Relaxed structures: amorphous Sn37In31Si23Hf9 oxide

A learned potential made each cell by melting and quenching, and DFT then relaxed it at 0 K.

A cell of the glass, with its volume free (Hf3In10O63Si8Sn13), relaxed in r2SCAN+rVV10:
97
Lattice="10.8067 0 0 0 10.8067 0 0 0 10.8067" pbc="T T T"
O 2.553 2.554 0.112
O 9.639 4.01 0.366
Hf 7.627 4.829 0.416
O 0.155 7.147 0.428
O 3.797 4.945 0.504
O 4.452 8.462 0.473
O 6.618 10.298 1.008
O 8.601 6.308 1.24
Sn 8.536 0.165 1.309
In 4.922 6.573 1.295
O 9.423 9.218 1.478
O 2.06 0.66 1.64
Sn 10.453 5.411 1.672
Si 10.679 8.244 1.668
Hf 3.084 9.548 1.723
O 4.909 2.649 1.808
O 7.556 3.009 1.836
Sn 3.141 3.581 1.851
O 6.248 5.027 1.987
O 1.242 8.93 2.045
O 9.863 1.441 2.233
O 1.581 5.08 2.165
Si 6.132 3.425 2.478
O 6.59 7.844 2.453
O 3.57 7.621 2.683
O 10.318 7.156 2.865
O 4.303 10.408 2.942
Sn 6.113 9.735 3.004
Sn 0.879 1.266 3.096
O 7.75 0.119 3.201
O 9.222 4.827 3.229
Hf 8.158 6.774 3.334
O 2.371 2.637 3.414
O 4.017 4.881 3.368
In 8.816 2.825 3.63
Sn 2.634 6.28 3.658
O 6.297 3.353 4.095
O 1.185 10.571 4.306
O 0.046 2.548 4.448
O 8.432 8.35 4.624
O 1.232 5.591 4.813
O 6.903 6.13 4.812
O 6.1 9.865 5.008
Sn 5.352 4.87 5.065
O 0.76 8.185 5.164
In 1.874 3.452 5.316
In 8.134 10.511 5.26
O 8.497 1.767 5.392
O 3.824 6.181 5.598
Si 0.807 9.751 5.619
O 9.677 6.266 5.727
Si 0.407 6.692 5.745
O 4.001 3.423 5.858
O 10.176 10.286 6.251
O 1.557 1.719 6.493
In 10.219 2.017 6.524
Sn 8.239 7.443 6.461
O 0.237 4.054 6.674
O 6.323 4.12 6.818
O 3.975 0.641 6.897
O 1.859 9.975 6.856
Sn 5.224 2.294 6.979
In 5.531 9.777 6.955
O 1.25 6.73 7.142
O 7.754 9.363 7.09
O 6.622 0.938 7.249
Si 2.397 0.645 7.358
O 4.15 8.281 7.481
Sn 3.291 6.46 7.557
O 6.95 6.578 7.651
O 9.584 7.83 7.99
O 2.394 4.58 8.122
Si 6.413 5.148 8.146
Si 0.736 4.4 8.189
O 9.464 1.147 8.302
Sn 9.521 9.862 8.335
O 4.81 5.375 8.502
O 2.264 0.997 8.909
O 0.518 3.006 8.943
O 5.115 2.394 8.991
O 10.764 5.481 9.078
O 5.57 9.855 9.12
Sn 0.461 7.379 9.163
O 7.266 4.371 9.283
O 2.507 7.198 9.331
O 0.431 9.355 9.268
In 6.689 0.811 9.396
In 3.614 8.99 9.38
In 3.708 3.79 9.598
O 8.222 9.926 9.865
Sn 9.919 2.287 10.039
In 6.701 8.589 10.545
Si 1.964 0.965 10.64
O 6.464 6.554 10.603
O 0.316 0.912 10.71
O 8.146 1.615 10.67
O 2.914 10.387 10.663

A cell of the glass, with its volume free (Hf3In12O66Si8Sn13), relaxed in r2SCAN+rVV10:
102
Lattice="10.8671 0 0 0 10.8671 0 0 0 10.8671" pbc="T T T"
O 8.544 0.012 0.025
O 5.652 0.482 0.11
O 0.426 1.032 0.27
In 9.435 2.012 0.48
O 4.524 8.961 0.486
O 2.946 0.018 0.611
O 8.606 6.171 0.616
Sn 5.564 7.379 0.733
O 9.874 8.848 0.842
Si 8.291 9.463 0.842
In 1.043 9.851 0.828
O 10.703 3.696 0.86
O 6.213 4.215 0.961
O 3.911 6.188 1.012
O 2.478 4.007 1.223
In 2.207 1.877 1.348
O 0.86 6.114 1.443
Sn 4.422 4.249 1.67
Sn 10.001 7.076 1.793
O 2.09 8.404 1.925
O 8.572 3.132 2.029
Sn 7.629 5.03 2.085
O 4.189 2.272 2.257
O 6.418 6.662 2.393
O 7.736 9.356 2.352
O 6.564 0.901 2.562
Sn 2.583 6.541 2.574
O 9.555 0.401 2.942
O 0.811 2.063 3.007
In 10.497 3.831 2.985
O 1.246 10.465 2.962
Si 5.086 1.189 3.129
O 9.372 5.682 3.144
O 3.821 5.066 3.422
O 9.993 8.296 3.437
O 4.15 10.783 3.355
O 4.091 7.724 3.521
Si 0.194 0.667 3.557
In 7.656 2.18 3.682
Hf 2.898 9.332 3.65
O 6.875 4.301 3.847
Hf 8.649 9.758 4.051
O 1.03 4.644 4.211
O 1.631 7.21 4.325
In 5.313 6.167 4.434
O 5.587 1.844 4.599
O 9.247 3.011 4.706
In 10.413 6.934 4.995
O 10.833 0.428 5.137
O 2.957 2.925 5.077
O 7.174 6.648 5.248
O 8.165 0.609 5.395
O 6.721 9.244 5.427
Si 1.729 3.882 5.464
O 2.759 9.155 5.655
In 7.769 4.601 5.779
O 9.018 8.51 5.766
Sn 4.58 2.6 6.182
O 5.54 4.404 6.225
O 9.565 5.562 6.244
Sn 2.526 7.167 6.217
Si 7.515 7.956 6.152
O 4.544 0.238 6.344
Sn 9.87 1.809 6.259
O 0.575 3.104 6.384
O 4.464 6.811 6.395
Sn 6.519 0.12 6.473
O 2.08 5.13 6.525
O 0.588 7.341 6.848
O 8.66 3.23 7.26
O 6.234 1.933 7.352
Sn 3.201 10.104 7.432
O 1.611 0.284 7.473
O 3.395 2.573 7.747
In 0.117 4.94 7.66
O 7.222 7.652 7.686
O 9.975 1.005 8.105
In 5.034 5.625 8.086
O 2.702 8.204 8.128
O 7.263 10.635 8.345
O 7.05 4.945 8.383
Si 8.24 3.875 8.699
Sn 0.736 8.015 8.72
O 9.532 8.061 8.916
In 1.096 1.455 9.009
In 9.253 10.139 8.952
O 0.639 3.522 9.108
O 4.259 10.523 9.085
Si 3.701 3.159 9.213
O 9.284 5.051 9.157
O 3.457 4.773 9.269
Sn 6.355 1.368 9.363
O 0.894 6.18 9.397
Hf 7.955 6.759 9.394
O 0.607 9.74 9.64
O 5.229 2.958 9.673
O 8.019 2.625 9.768
O 5.927 6.611 9.813
O 2.702 2.3 10.16
Sn 1.2 4.683 10.673
Si 4.334 10.42 10.722
O 7.405 8.438 10.791

A cell of the glass, with its volume free (Hf3In10O63Si8Sn13), relaxed in r2SCAN+rVV10:
97
Lattice="10.7919 0 0 0 10.7919 0 0 0 10.7919" pbc="T T T"
O 2.042 6.692 0.107
O 8.072 2.731 0.15
Si 2.113 5.099 0.19
In 6.613 7.353 0.217
O 2.316 9.836 0.268
In 6.599 4.248 0.455
In 10.024 3.213 0.617
O 8.555 9.121 0.788
O 5.154 2.847 0.899
Si 9.714 7.922 0.886
Si 2.444 0.51 0.951
O 4.062 0.624 1.336
Sn 2.054 8.193 1.354
O 5.937 5.894 1.53
O 6.887 0.322 1.571
O 9.972 1.239 1.561
O 0.174 8.674 1.554
O 2.543 4.622 1.693
Sn 5.127 9.763 1.696
O 9.025 6.906 1.924
O 3.772 8.418 2.295
O 1.572 0.529 2.361
O 9.748 4.275 2.421
O 6.484 8.297 2.397
Hf 5.776 1.874 2.509
O 6.932 3.57 2.482
In 8.005 9.811 2.746
Si 0.071 0.846 2.905
O 1.449 6.71 2.897
Si 2.54 5.481 3.047
O 4.218 2.699 3.436
Sn 5.946 6.504 3.38
In 10.176 6.173 3.483
O 10.066 10.317 3.543
O 5.299 10.663 3.557
O 3.967 5.973 3.695
Sn 8.357 3.755 3.832
O 0.028 2.015 4.025
O 7.422 1.966 4.223
O 1.936 4.65 4.31
O 7.433 5.562 4.431
O 7.695 9.966 4.752
O 9.322 7.559 4.854
Si 3.977 2.733 4.979
O 9.865 4.463 5.049
O 5.957 7.563 5.134
In 4.915 9.364 5.102
Sn 0.729 3.319 5.417
Sn 9.576 9.551 5.418
O 2.505 2.23 5.498
O 4.369 4.214 5.62
O 2.895 7.713 5.639
Sn 7.233 0.9 5.894
O 4.949 1.749 5.869
Sn 3.06 5.783 5.889
O 3.279 10.245 5.982
Hf 7.685 7.079 6.276
O 9.236 0.578 6.448
O 0.361 9.525 6.621
O 6.043 10.299 6.72
O 1.517 4.823 6.762
O 8.65 8.699 7.035
O 7.18 2.505 7.061
Sn 3.442 1.059 7.174
Sn 2.293 8.932 7.176
O 0.473 2.443 7.254
In 5.435 3.964 7.416
O 7.056 5.369 7.361
O 4.352 5.983 7.454
O 9.167 6.42 7.752
Sn 10.716 0.584 7.918
O 3.451 2.873 8.008
O 6.387 7.863 8.012
O 1.901 0.104 8.097
O 1.296 7.555 8.143
O 4.059 8.608 8.238
Si 4.894 7.178 8.438
Hf 10.22 8.078 8.374
In 1.523 3.768 8.553
Si 8.229 5.371 8.557
O 9.016 3.996 8.665
Sn 5.856 9.918 8.694
O 4.572 0.648 8.827
Sn 7.865 2.372 8.945
O 7.424 0.364 9.195
O 10.151 9.914 9.207
O 6.035 3.371 9.287
O 9.847 1.672 9.439
O 3.084 4.427 9.891
O 5.008 6.6 9.902
O 7.674 5.775 10.045
In 4.065 2.405 10.058
O 9.917 7.368 10.197
O 0.662 4.39 10.482
O 5.768 9.222 10.601
In 8.941 0.174 10.695
O 2.151 1.751 10.753

A cell of the glass, with its volume free (Hf3In12O66Si8Sn13), relaxed in r2SCAN+rVV10:
102
Lattice="10.9886 0 0 0 10.9886 0 0 0 10.9886" pbc="T T T"
O 3.637 9.187 0.016
O 9.701 8.801 0.158
Si 0.451 3.63 0.274
O 8.862 6.254 0.275
O 4.892 6.88 0.295
In 10.83 7.049 0.385
O 5.105 0.224 0.948
O 2.347 0.478 0.998
Sn 3.024 7.534 0.992
Si 6.734 0.25 1.135
O 9.898 0.435 1.064
O 6.97 4.709 1.385
Sn 4.999 5.093 1.354
O 7.342 9.761 1.399
O 2.98 5.569 1.511
O 0.969 3.16 1.739
O 1.23 7.834 1.836
In 0.578 1.176 2.14
Sn 9.214 9.628 2.096
O 7.287 1.196 2.346
In 8.575 5.95 2.3
In 3.622 10.6 2.428
O 4.232 3.168 2.469
O 9.807 7.76 2.615
O 3.807 8.55 2.673
O 10.657 5.427 2.894
In 2.768 4.552 3.344
O 4.82 5.702 3.338
O 10.509 10.659 3.372
O 10.058 2.272 3.482
O 7.279 6.883 3.597
Sn 0.553 7.157 3.624
O 1.939 0.118 3.667
O 4.837 0.743 3.777
Si 4.791 2.386 3.767
Hf 8.1 2.153 3.853
O 8.373 4.257 3.866
O 8.331 9.437 4.024
O 6.245 2.976 4.224
O 2.406 6.544 4.212
Sn 10.399 4.051 4.319
Sn 4.114 7.615 4.435
In 6.43 5.143 4.517
Si 0.697 10.42 4.473
Si 7.435 8.225 4.554
O 5.881 8.778 4.58
O 1.365 3.923 4.682
O 0.674 8.82 4.81
O 3.8 2.958 4.908
O 0.008 6.35 5.496
In 5.107 10.532 5.545
O 3.486 9.154 5.664
O 8.451 1.883 5.843
O 5.195 6.562 5.787
O 8.09 7.495 5.923
O 0.593 0.086 5.983
O 10.305 3.924 6.319
O 6.894 4.745 6.511
O 3.171 4.865 6.472
O 3.671 0.741 6.606
Sn 1.14 4.756 6.587
In 10.478 8.045 6.559
Sn 3.863 2.711 6.861
O 6.604 10.531 6.872
In 9.741 0.579 7.074
In 2.353 10.245 7.146
O 5.854 2.128 7.208
O 9.344 9.572 7.219
Sn 7.657 3.063 7.397
Sn 4.556 5.863 7.512
Sn 7.883 6.261 7.511
O 1.929 2.878 7.571
O 1.279 8.566 7.822
O 1.167 5.978 8.139
O 8.162 1.396 8.44
O 10.649 1.942 8.444
O 4.481 4.019 8.396
O 8.623 4.59 8.415
O 9.378 7.254 8.386
O 6.166 6.649 8.519
O 3.539 7.273 8.497
Hf 6.237 0.344 8.558
Si 1.889 7.301 8.694
Si 1.223 2.02 8.784
O 4.489 10.176 8.835
O 1.999 0.56 8.933
Hf 8.946 9.033 9.296
O 9.983 10.688 9.309
O 7.01 9.444 9.391
O 4.654 1.647 9.509
O 6.719 3.356 9.558
Si 5.12 3.215 9.701
In 5.228 8.304 9.746
O 1.355 2.745 10.214
Sn 9.292 1.236 10.28
O 1.659 7.502 10.277
Sn 3.481 0.135 10.384
In 8.173 4.503 10.527
O 7.302 0.851 10.695
O 0.43 5.153 10.934
O 9.788 3.083 10.986
O 4.448 3.852 10.953

A cell of the glass, with its volume free (Hf4In10O65Si8Sn13), relaxed in r2SCAN+rVV10:
100
Lattice="10.7469 0 0 0 10.7469 0 0 0 10.7469" pbc="T T T"
O 7.339 0.807 0.201
Si 3.485 9.16 0.243
O 5.078 9.844 0.293
O 7.753 8.578 0.363
Si 0.536 5.667 0.475
Sn 6.114 7.376 0.499
O 10.023 0.043 0.564
Si 7.42 2.422 0.602
O 2.174 5.641 0.6
O 5.052 5.488 0.735
Hf 0.067 2.289 0.895
O 2.277 8.256 1.052
O 2.963 10.429 1.31
O 8.753 2.558 1.55
Sn 4.669 0.763 1.61
Hf 0.941 9.778 1.627
Hf 8.223 10.075 1.639
O 6.237 2.69 1.765
O 7.362 6.088 1.764
O 10.503 5.866 1.926
O 9.899 8.69 1.934
In 3.296 6.6 2.099
O 4.98 7.908 2.09
O 1.06 3.41 2.306
O 0.791 0.904 2.444
Sn 5.944 4.657 2.468
O 6.26 10.603 2.545
Sn 8.943 7.045 2.635
O 3.819 1.937 2.908
O 4.126 4.908 3.138
O 7.75 8.595 3.124
O 8.899 0.287 3.36
Sn 1.985 2.083 3.628
O 1.006 9.322 3.59
In 7.916 2.161 3.688
In 0.32 4.859 3.714
Sn 5.838 8.832 3.697
O 2.108 6.589 3.758
O 7.22 4.151 3.925
O 3.986 9.579 4.155
O 9.801 3.197 4.267
O 9.476 6.205 4.365
O 5.918 6.939 4.404
Sn 10.255 10.244 4.565
O 6.133 1.62 4.936
O 1.702 3.717 4.871
In 2.388 8.379 5.01
In 3.184 5.109 5.054
O 0.384 1.224 5.157
O 2.854 1.226 5.353
O 6.264 9.731 5.5
Sn 4.609 0.261 5.586
In 8.165 5.051 5.593
Si 10.137 2.57 5.812
O 8.74 1.632 5.876
O 5.013 4.989 5.879
Si 5.575 6.486 5.935
O 9.2 9.238 6.013
O 0.824 9.455 6.09
O 1.972 6.561 6.164
O 9.752 4.078 6.527
O 4.49 7.555 6.479
O 7.064 6.6 6.705
Sn 6.953 1.833 6.768
O 3.233 9.828 6.772
Hf 1.645 0.648 6.981
O 7.144 3.758 7.121
In 7.294 8.884 7.063
O 0.299 2.275 7.252
Si 10.352 9.028 7.277
O 5.185 1.118 7.392
Si 1.363 6.463 7.647
O 0.112 7.513 7.669
O 1.065 4.996 8.147
O 0.14 10.368 8.132
O 7.573 0.48 8.169
Sn 3.893 8.47 8.178
O 2.722 1.453 8.349
O 8.961 8.872 8.405
O 5.769 9.099 8.44
O 4.995 5.317 8.508
Sn 10.317 3.803 8.558
O 2.609 6.906 8.63
Sn 6.867 4.835 8.796
O 8.876 5.203 8.787
In 5.723 0.259 9.325
In 9.299 0.293 9.314
O 2.934 9.619 9.508
O 6.998 6.664 9.62
In 8.989 7.192 9.629
O 9.745 2.253 9.707
O 3.036 3.69 9.673
Si 2.955 2.114 9.797
Sn 3.637 5.509 9.889
O 7.063 3.326 10.086
O 4.284 7.633 10.305
O 4.416 1.582 10.444
O 0.073 6.933 10.36
O 0.087 4.213 10.643
O 1.69 1.695 10.705

A cell of the glass, with its volume free (Hf3In12O66Si8Sn13), relaxed in r2SCAN+rVV10:
102
Lattice="10.9088 0 0 0 10.9088 0 0 0 10.9088" pbc="T T T"
O 1.967 7.876 0.07
O 6.975 7.015 0.155
O 10.613 1.198 0.422
Sn 8.309 3.107 0.361
Sn 5.322 5.948 0.548
O 9.714 7.102 0.505
Sn 0.175 8.572 0.563
O 0.532 4.791 0.888
O 7.606 1.353 0.951
Hf 5.922 0.25 1.081
O 2.07 1.878 1.183
O 4.713 2.205 1.202
O 9.543 9.678 1.21
Sn 8.09 8.281 1.317
O 4.506 9.805 1.28
Hf 3.119 8.545 1.618
O 1.425 9.94 1.576
O 3.759 6.611 1.767
Si 3.342 2.38 2.064
O 9.013 3.892 2.056
Sn 10.19 5.729 2.147
Sn 0.495 0.731 2.207
O 5.919 5.041 2.267
O 0.568 7.391 2.412
O 7.167 9.662 2.473
O 3.184 3.836 2.799
O 8.594 6.897 2.801
O 9.527 0.934 2.993
O 5.786 0.633 3.174
O 3.294 1.312 3.293
Sn 4.28 5.527 3.409
O 0.661 2.236 3.567
O 5.467 7.262 3.644
O 2.615 8.489 3.593
Si 1.022 8.173 3.792
Sn 7.806 0.09 3.851
Hf 9.577 2.839 3.882
O 10.739 4.731 3.861
In 7.155 6.001 3.959
O 0.017 9.492 3.962
Si 4.537 0.821 4.198
O 7.731 2.047 4.271
In 1.693 3.871 4.535
O 8.346 4.487 4.787
O 2.899 5.579 4.785
In 4.976 8.754 4.917
O 5.558 4.836 5.048
O 0.679 7.308 5.078
O 4.012 10.502 5.051
O 4.977 2.077 5.203
O 6.703 9.934 5.321
Si 10.202 9.546 5.458
O 9.127 10.766 5.461
O 9.217 8.255 5.728
In 6.934 3.194 5.825
O 10.113 2.676 5.961
O 7.046 6.783 5.988
O 2.722 2.942 6.246
In 9.826 4.899 6.229
In 2.149 6.866 6.373
O 4.25 7.51 6.378
O 0.926 4.963 6.481
O 0.509 9.705 6.474
Si 4.216 2.467 6.613
Sn 5.143 5.785 6.83
Si 8.26 7.51 6.785
O 7.338 1.535 7.045
Sn 7.263 10.478 7.15
O 5.176 3.625 7.325
O 4.311 1.142 7.486
O 8.363 3.836 7.477
O 9.124 6.411 7.615
Sn 9.381 1.858 7.703
O 3.283 5.615 7.84
O 7.617 8.56 7.848
In 1.894 3.941 7.982
O 2.04 8.075 8.136
O 5.453 9.936 8.207
O 8.914 10.804 8.239
O 0.478 0.991 8.279
Sn 1.143 9.924 8.29
O 6.104 6.236 8.531
Si 4.382 0.171 8.759
In 7.835 5.193 8.94
O 2.959 2.677 9.234
O 2.875 10.609 9.182
O 0.329 3.415 9.35
O 0.987 5.796 9.374
In 6.183 8.311 9.423
Sn 2.791 6.729 9.533
O 8.747 2.069 9.622
O 10.791 9.544 9.76
O 5.186 0.883 9.999
In 1.339 1.673 10.1
In 4.779 3.051 10.103
Si 0.075 4.767 10.251
O 9.318 4.766 10.315
O 4.438 7.624 10.327
In 9.035 0.041 10.404
O 3.927 4.999 10.431
O 6.645 4.08 10.482
O 7.154 9.715 10.749
